Relaxed surfaces of CsGaO2 (I-42d)

Miller indices refer to the conventional cell with roughly a = 5.8 Å, c = 8.4 Å. A slab's termination, or an adsorbate's site, needn't be the most stable one. Unless it was free, the lattice is the bulk crystal's, which may come from another functional.

A (001) slab (6 Cs, 6 Ga and 12 O atoms), relaxed in r2SCAN+rVV10 with the first 10 atoms held:
24
Lattice="5.8913 0 0 0 5.8913 0 0 0 28.4808" pbc="T T F"
O 4.418 0.457 12.224
O 1.473 5.434 12.224
Ga 0 0 13.232
Cs 2.946 2.946 13.232
O 0.457 1.473 14.24
O 5.434 4.418 14.24
Cs 2.946 0 15.249
Ga 0 2.946 15.249
O 4.418 2.489 16.257
O 1.473 3.403 16.257
O 0.979 3.342 8.484
Cs 0.031 0.177 8.611
Ga 2.419 3.177 9.427
O 3.421 4.498 10.134
O 2.717 1.593 10.238
Ga 2.945 0.043 11.211
Cs 5.686 2.967 11.211
Ga 2.945 2.903 17.27
Cs 5.686 5.87 17.27
O 2.717 1.353 18.243
O 3.421 4.339 18.347
Ga 2.419 5.66 19.054
Cs 0.031 2.769 19.87
O 0.979 5.495 19.997

A (101) slab (12 Cs, 12 Ga and 24 O atoms), relaxed in r2SCAN+rVV10 with the first 18 atoms held:
48
Lattice="5.8913 0 0 0 9.9893 0 0 0 30.653" pbc="T T F"
O 5.434 0.163 12.948
O 2.489 5.157 12.948
Cs 2.946 1.846 13.542
Cs 0 6.84 13.542
Ga 0 0.217 14.732
Ga 2.946 5.212 14.732
O 4.418 4.128 14.957
O 1.473 9.122 14.957
O 0.457 1.9 15.327
O 3.403 6.895 15.327
O 1.473 4.667 15.696
O 4.418 9.661 15.696
Ga 0 3.583 15.921
Ga 2.946 8.578 15.921
Cs 2.946 1.954 17.111
Cs 0 6.949 17.111
O 5.434 3.637 17.705
O 2.489 8.632 17.705
O 2.497 1.656 8.225
Cs 5.766 2.769 8.359
Cs 2.789 8.878 8.423
Ga 2.892 1.762 9.956
O 4.379 0.622 10.245
O 1.184 5.412 10.291
Ga 5.821 6.662 10.366
O 0.435 8.354 10.55
O 4.095 6.311 10.597
O 3.396 3.361 10.757
O 1.514 1.08 11.032
Ga 5.866 0.113 11.145
Ga 2.829 5.032 11.126
Cs 5.879 3.357 12.279
Cs 2.936 8.546 12.268
Cs 5.882 0.249 18.386
Cs 2.933 5.438 18.374
Ga 5.774 3.763 19.527
Ga 2.92 8.681 19.508
O 4.46 7.714 19.621
O 0.45 5.434 19.896
O 3.381 0.441 20.103
O 1.15 2.483 20.056
Ga 2.876 2.132 20.287
O 4.129 3.383 20.362
O 1.433 8.173 20.408
Ga 5.838 7.032 20.697
Cs 5.734 9.906 22.23
Cs 2.82 6.025 22.294
O 5.442 7.139 22.428

A (110) slab (6 Cs, 6 Ga and 12 O atoms), relaxed in r2SCAN+rVV10:
24
Lattice="5.7986 0 0 0.1869 5.7956 0 0 0 28.231" pbc="T T F"
O 3.978 0.027 8.356
Cs 3.093 2.902 8.404
Ga 5.451 0.104 9.252
O 0.553 1.583 9.75
O 0.479 4.52 10.227
Ga 0.142 2.882 11.003
Cs 2.955 5.746 11.064
O 4.208 2.678 11.608
O 1.294 2.752 12.439
Ga 3.033 2.836 13.042
Cs 5.935 5.792 13.102
O 3.387 4.403 13.94
O 3.294 1.505 14.291
Cs 5.841 2.894 15.129
Ga 3.126 5.734 15.189
O 1.387 5.65 15.792
O 4.302 5.576 16.623
Cs 2.862 2.848 17.167
Ga 0.235 5.78 17.228
O 0.386 1.622 18.004
O 0.647 4.481 18.481
Ga 5.544 3.001 18.979
Cs 3 0.004 19.827
O 4.071 2.924 19.875

A (112) slab (8 Cs, 8 Ga and 16 O atoms), relaxed in r2SCAN+rVV10 with the first 14 atoms held:
32
Lattice="5.7986 0 0 0 8.3315 0 0 0 27.9711" pbc="T T F"
O 1.495 4.884 12.087
O 4.394 5.53 12.087
Cs 5.612 0 12.312
Cs 2.712 2.083 12.312
Ga 5.612 4.166 12.312
Ga 2.712 6.249 12.312
O 5.333 3.447 13.986
O 2.434 6.967 13.986
O 4.301 0.718 14.985
O 1.401 1.365 14.985
Ga 2.619 0 15.21
Ga 5.518 2.083 15.21
Cs 2.619 4.166 15.21
Cs 5.518 6.249 15.21
Cs 5.586 7.114 7.355
O 2.539 6.98 8.161
O 4.487 0.668 9.181
O 1.678 1.482 9.334
Cs 2.872 4.445 9.41
Ga 2.758 8.232 9.405
Ga 5.774 1.741 9.713
O 5.315 2.94 10.942
O 2.57 7.702 11.178
O 5.186 3.072 16.712
O 2.35 7.63 16.93
Ga 2.683 6.087 17.75
O 1.395 4.925 18.047
O 4.367 5.647 18.066
Cs 5.398 0.485 18.226
Ga 5.485 4.102 18.213
O 5.392 3.088 19.673
Cs 2.54 3.327 20.276

A (112) slab (8 Cs, 8 Ga and 16 O atoms), relaxed in r2SCAN+rVV10 with the first 14 atoms held:
32
Lattice="5.8913 0 0 0 8.0672 0 0 0 28.1625" pbc="T T F"
O 4.418 5.042 12.152
Cs 0 0 12.608
Cs 2.946 2.017 12.608
Ga 0 4.034 12.608
Ga 2.946 6.05 12.608
O 1.473 5.042 13.065
O 5.434 3.025 14.081
O 3.403 7.059 14.081
O 1.473 1.008 15.097
Ga 2.946 0 15.554
Ga 0 2.017 15.554
Cs 2.946 4.034 15.554
Cs 0 6.05 15.554
O 4.418 1.008 16.011
Cs 0.152 6.932 7.632
O 3.278 6.766 8.346
O 1.456 0.975 9.151
Cs 3.036 4.237 9.593
Ga 2.974 7.965 9.62
O 4.296 1.251 9.889
Ga 0.099 1.738 9.972
O 0.503 3.043 11.111
O 2.568 7.31 11.307
O 0.378 3.276 16.855
O 2.443 7.077 17.051
Ga 2.846 5.772 18.191
O 4.541 5.284 18.273
Ga 5.862 3.931 18.542
Cs 5.801 0.203 18.569
O 1.49 5.009 19.012
O 5.559 2.733 19.816
Cs 2.794 2.898 20.531

A (103) slab (20 Cs, 20 Ga and 40 O atoms), relaxed in r2SCAN+rVV10 with the first 30 atoms held:
80
Lattice="10.1507 0 0 3.4192 11.2755 0 0 0 28.6114" pbc="T T F"
Ga 1.496 2.624 12.165
Ga 3.206 8.262 12.165
Cs 4.862 1.604 12.777
Cs 6.571 7.242 12.777
O 2.722 3.792 12.893
O 4.432 9.429 12.893
O 7.267 3.475 13.083
O 8.977 9.113 13.083
O 1.072 1.214 13.272
O 2.781 6.852 13.272
Cs 8.228 0.583 13.388
Cs 9.937 6.221 13.388
Ga 3.152 5.2 14
Ga 4.862 10.838 14
O 4.968 5.127 14.306
O 6.677 10.765 14.306
Ga 6.518 4.18 14.611
Ga 8.228 9.817 14.611
Cs 9.884 3.159 15.223
Cs 11.593 8.797 15.223
O 7.744 5.347 15.339
O 9.454 10.985 15.339
O 2.138 5.03 15.529
O 3.848 10.668 15.529
O 6.094 2.769 15.719
O 7.803 8.407 15.719
Cs 3.099 2.138 15.835
Cs 4.809 7.776 15.835
Ga 6.465 1.118 16.446
Ga 8.174 6.755 16.446
Cs 6.212 3.033 7.22
Cs 11.375 9.215 7.968
O 7.357 0.561 8.171
O 4.189 9.399 8.45
O 3.357 4.077 8.53
O 6.546 7.419 9.265
Ga 4.842 8.09 9.344
O 4.77 1.519 9.429
Ga 3.326 2.56 9.358
Ga 6.56 1.009 9.696
Cs 9.864 0.451 9.897
Ga 8.083 6.957 10.018
Cs 11.647 5.617 10.137
O 9.413 8.102 10.252
O 7.432 2.53 10.364
O 2.162 1.943 10.581
Cs 6.79 10.46 10.586
O 4.054 7.356 10.775
Cs 5.16 4.676 10.872
O 8.162 5.407 10.859
O 9.761 11.06 11.054
Ga 8.275 3.627 11.528
Ga 10.007 9.341 11.565
O 11.801 9.119 11.764
O 10.062 3.522 11.884
O 8.264 0.996 16.765
O 9.968 6.649 16.805
Ga 9.871 0.195 17.046
Ga 11.54 5.748 17.06
O 0.868 1.478 17.623
O 6.931 6.522 17.81
O 2.452 7.154 17.808
O 5.42 0.774 17.943
Cs 6.304 10.609 18.045
Cs 4.48 4.854 18.086
Cs 8.174 3.741 18.302
O 1.388 4.414 18.265
Cs 9.935 9.305 18.438
O 13.081 10.097 18.353
Ga 3.414 8.413 18.599
Ga 1.366 2.673 18.986
O 3.171 2.159 19.12
Ga 4.933 1.926 19.267
Ga 6.73 7.512 19.294
O 4.951 7.956 19.36
O 6.185 2.786 20.086
O 8.068 8.068 20.21
O 10.354 2.825 20.325
Cs 8.508 0.924 20.672
Cs 10.363 5.607 20.721

A (213) slab (24 Cs, 24 Ga and 48 O atoms), relaxed in r2SCAN+rVV10 with the first 34 atoms held:
96
Lattice="11.7825 0 0 -2.9456 12.4542 0 0 0 27.8282" pbc="T T F"
O -0.457 10.429 12.006
O 5.434 10.429 12.006
Cs 0 5.182 12.245
Cs 5.891 5.182 12.245
O 1.473 8.229 12.516
O 7.364 8.229 12.516
Ga 2.946 7.142 12.722
Ga 8.837 7.142 12.722
O 0.457 1.894 12.96
O 6.348 1.894 12.96
Ga 0 9.101 13.199
Ga 5.891 9.101 13.199
O -1.473 8.013 13.404
O 4.418 8.013 13.404
Cs 2.946 11.061 13.676
Cs 8.837 11.061 13.676
O 2.489 5.813 13.914
O 8.38 5.813 13.914
Cs 2.946 0.566 14.153
Cs 8.837 0.566 14.153
O 4.418 3.614 14.424
O 10.31 3.614 14.424
Ga 0 2.526 14.63
Ga 5.891 2.526 14.63
O 0.457 9.733 14.868
O 6.348 9.733 14.868
Ga 2.946 4.485 15.107
Ga 8.837 4.485 15.107
O 1.473 3.397 15.312
O 7.364 3.397 15.312
Cs 0 6.445 15.584
Cs 5.891 6.445 15.584
O 5.434 1.198 15.822
O 11.326 1.198 15.822
Cs 3.313 1.332 8.309
Cs 9.027 1.397 8.298
O 4.873 5.242 8.752
O 8.89 7.669 8.752
O -0.956 5.359 8.901
Cs 9.047 10.564 8.893
O 1.948 4.327 9.066
O 7.916 4.549 9.076
O 0.412 11.076 9.134
O 6.219 11.096 9.114
Ga 0.155 4.066 9.249
Ga 6.224 4.129 9.211
Ga 9.111 6.047 9.409
Ga 3.289 5.393 9.56
Cs -0.053 8.207 9.722
Cs 6.279 8.186 9.662
Cs 3.137 10.334 9.783
O -0.351 2.566 10.026
O 5.571 2.722 10.088
O 1.636 0.516 10.641
O 7.494 0.484 10.633
Ga 0.062 11.696 10.786
Ga 5.992 11.697 10.788
O 3.256 6.403 10.995
Ga 0.085 1.199 11.285
Ga 5.988 1.254 11.277
O 9.186 6.066 11.26
O 4.46 0.267 11.421
O 10.354 0.22 11.488
Cs 8.895 3.13 11.711
Cs 2.976 3.008 11.826
Cs 8.867 8.621 16.004
Cs 3 8.495 16.123
O -1.445 11.328 16.386
O 4.456 11.419 16.368
Ga 5.967 10.422 16.533
O 3.298 5.558 16.57
Ga 0.095 10.376 16.56
O 9.15 5.219 16.833
Ga -2.835 12.39 17.033
O 7.503 11.162 17.146
Ga 2.987 12.379 17.051
O 1.606 11.106 17.243
O -0.346 8.903 17.736
O 5.58 9.048 17.8
Cs 9.007 1.304 18.021
Cs 5.823 3.417 18.099
Cs 0.384 3.442 18.165
Ga 9.194 6.226 18.27
Ga 3.21 5.583 18.422
Ga 0.331 7.512 18.619
Ga 6.055 7.538 18.579
O 0.337 0.538 18.708
O 6.29 0.546 18.701
O 2.024 7.089 18.745
O 7.844 7.276 18.775
O 4.926 6.267 18.937
Cs 3.165 1.068 18.992
O 2.988 3.963 19.083
O -1.004 6.376 19.076
Cs 3.291 10.249 19.532
Cs 9.001 10.288 19.525
